Relaxed crystal structures

Rb2LiNbS4 (P-1), relaxed in r2SCAN+rVV10:
{"group": "P-1", "cell": {"a": 7.022, "b": 11.386, "c": 11.812, "alpha": 71.78, "beta": 87.56, "gamma": 83.17}, "sites": [["Rb", "2i", 0.1748, 0.0967, 0.2535], ["Rb", "2i", 0.2357, 0.6284, 0.7212], ["Rb", "2i", 0.2516, 0.651, 0.3473], ["Rb", "2i", 0.2515, 0.1559, 0.8563], ["Li", "2i", 0.2784, 0.4779, 0.0702], ["Li", "2i", 0.3285, 0.9896, 0.5863], ["Nb", "2i", 0.2761, 0.2745, 0.4864], ["Nb", "2i", 0.2856, 0.7702, 0.9871], ["S", "2i", 0.0308, 0.6628, 0.992], ["S", "2i", 0.0453, 0.1438, 0.5354], ["S", "2i", 0.2313, 0.8984, 0.1008], ["S", "2i", 0.2471, 0.4045, 0.5986], ["S", "2i", 0.2592, 0.379, 0.288], ["S", "2i", 0.3402, 0.8828, 0.7948], ["S", "2i", 0.4409, 0.8527, 0.4672], ["S", "2i", 0.4644, 0.3765, 0.9335]]}

LiCu2SbS4 (I-42m), relaxed in r2SCAN+rVV10:
{"group": "I-42m", "cell": {"a": 5.459, "c": 10.625}, "sites": [["Li", "2a", 0, 0, 0], ["Cu", "4d", 0, 0.5, 0.25], ["Sb", "2b", 0, 0, 0.5], ["S", "8i", 0.2485, 0.2485, 0.365]]}

CsLiLa2S4 (Cmcm), relaxed in r2SCAN+rVV10:
{"group": "Cmcm", "cell": {"a": 4.265, "b": 14.385, "c": 14.502}, "sites": [["Cs", "4c", 0, 0.1047, 0.25], ["Li", "4c", 0, 0.8288, 0.25], ["La", "8f", 0, 0.3662, 0.0589], ["S", "4a", 0, 0, 0], ["S", "4c", 0, 0.4119, 0.25], ["S", "8f", 0, 0.2572, 0.6067]]}

CsLiY2S4 (Cmcm), relaxed in r2SCAN+rVV10:
{"group": "Cmcm", "cell": {"a": 4.053, "b": 13.764, "c": 14.046}, "sites": [["Cs", "4c", 0, 0.1048, 0.25], ["Li", "4c", 0, 0.8244, 0.25], ["Y", "8f", 0, 0.3654, 0.0598], ["S", "4a", 0, 0, 0], ["S", "4c", 0, 0.4101, 0.25], ["S", "8f", 0, 0.2583, 0.6028]]}

LiCu2SbS4 (I-4), relaxed in r2SCAN+rVV10:
{"group": "I-4", "cell": {"a": 5.374, "c": 10.887}, "sites": [["Li", "2a", 0, 0, 0], ["Cu", "2b", 0, 0, 0.5], ["Cu", "2c", 0, 0.5, 0.25], ["Sb", "2d", 0, 0.5, 0.75], ["S", "8g", 0.2495, 0.2665, 0.1233]]}
